Relaxed surfaces of Nd2CuGa3 (Imm2)

Miller indices refer to the conventional cell with roughly a = 4.2 Å, b = 4.2 Å, c = 14.9 Å. A slab's termination, or an adsorbate's site, needn't be the most stable one. Unless it was free, the lattice is the bulk crystal's, which may come from another functional.

A (112) slab (5 Cu, 15 Ga and 10 Nd atoms), relaxed in r2SCAN with the first 6 atoms held:
30
Lattice="5.9558 0 0 0.1622 8.0162 0 0 0 27.5206" pbc="T T F"
Cu 5.631 3.527 13.283
Ga 4.224 7.587 13.304
Nd 1.083 0.67 13.743
Nd 2.653 4.756 13.774
Ga 4.061 1.91 14.238
Ga 5.631 5.786 14.185
Ga 4.112 1.733 7.81
Cu 5.994 5.729 8.208
Nd 1.295 2.882 8.28
Nd 2.973 7.003 8.314
Ga 5.783 0.093 8.543
Ga 4.347 4.035 8.693
Cu 2.679 4.694 10.344
Ga 1.226 0.699 10.53
Nd 5.771 5.863 11.025
Nd 4.208 1.787 11.051
Ga 2.799 6.901 11.411
Ga 1.23 3.04 11.471
Cu 2.54 2.403 16.093
Ga 1.11 6.481 16.057
Nd 4.116 7.571 16.439
Nd 5.477 3.608 16.485
Ga 2.494 4.682 16.982
Ga 1.032 0.768 17.111
Cu 5.235 1.357 18.775
Ga 3.86 5.368 18.941
Nd 0.832 6.476 19.228
Nd 2.353 2.585 19.28
Ga 3.654 7.818 19.466
Ga 5.472 3.618 19.612

A (110) slab (10 Cu, 30 Ga and 20 Nd atoms), relaxed in r2SCAN:
60
Lattice="5.9558 0 0 0 14.8887 0 0 0 30.3875" pbc="T T F"
Ga 1.372 2.49 7.774
Nd 4.555 3.74 7.866
Ga 1.73 4.951 8.021
Ga 2.992 1.248 9.107
Nd 0.033 0.143 9.3
Cu 0.033 6.156 9.287
Nd 2.898 7.463 9.283
Ga 5.723 8.558 9.325
Cu 3.107 13.791 9.697
Ga 1.354 9.922 10.633
Ga 4.377 2.525 10.731
Ga 4.27 5.043 10.685
Nd 4.372 11.08 10.713
Ga 1.468 12.419 10.842
Nd 1.367 3.714 10.878
Cu 5.673 13.619 12.03
Nd 2.8 0.076 12.234
Ga 5.775 1.161 12.227
Cu 2.767 6.174 12.24
Ga 2.785 8.606 12.183
Nd 5.763 7.423 12.254
Ga 4.174 12.46 13.614
Ga 1.247 2.493 13.74
Nd 4.223 3.694 13.716
Ga 4.18 9.944 13.7
Nd 1.196 11.101 13.682
Ga 1.256 5.018 13.791
Nd 5.632 0.029 15.184
Ga 2.662 1.156 15.227
Cu 5.613 6.166 15.224
Nd 2.653 7.474 15.204
Ga 5.623 8.601 15.161
Cu 2.672 13.611 15.163
Ga 1.082 9.938 16.647
Ga 1.073 12.462 16.596
Ga 4.105 2.499 16.687
Nd 1.133 3.656 16.705
Nd 4.062 11.138 16.672
Ga 4.111 5.016 16.774
Cu 5.518 13.618 18.148
Nd 2.522 14.867 18.133
Ga 5.5 1.162 18.204
Nd 5.485 7.52 18.154
Ga 2.509 8.605 18.16
Cu 2.612 6.175 18.357
Ga 0.862 4.974 19.545
Nd 0.963 11.159 19.51
Nd 3.912 3.636 19.675
Ga 3.908 9.969 19.657
Ga 4.015 12.488 19.702
Ga 0.975 2.478 19.755
Cu 5.178 6.347 20.691
Nd 5.387 0.019 21.104
Ga 2.562 1.113 21.062
Nd 2.296 7.588 21.088
Cu 2.296 13.6 21.101
Ga 5.293 8.693 21.281
Ga 0.6 12.396 22.366
Nd 3.729 11.184 22.522
Ga 0.957 9.934 22.613
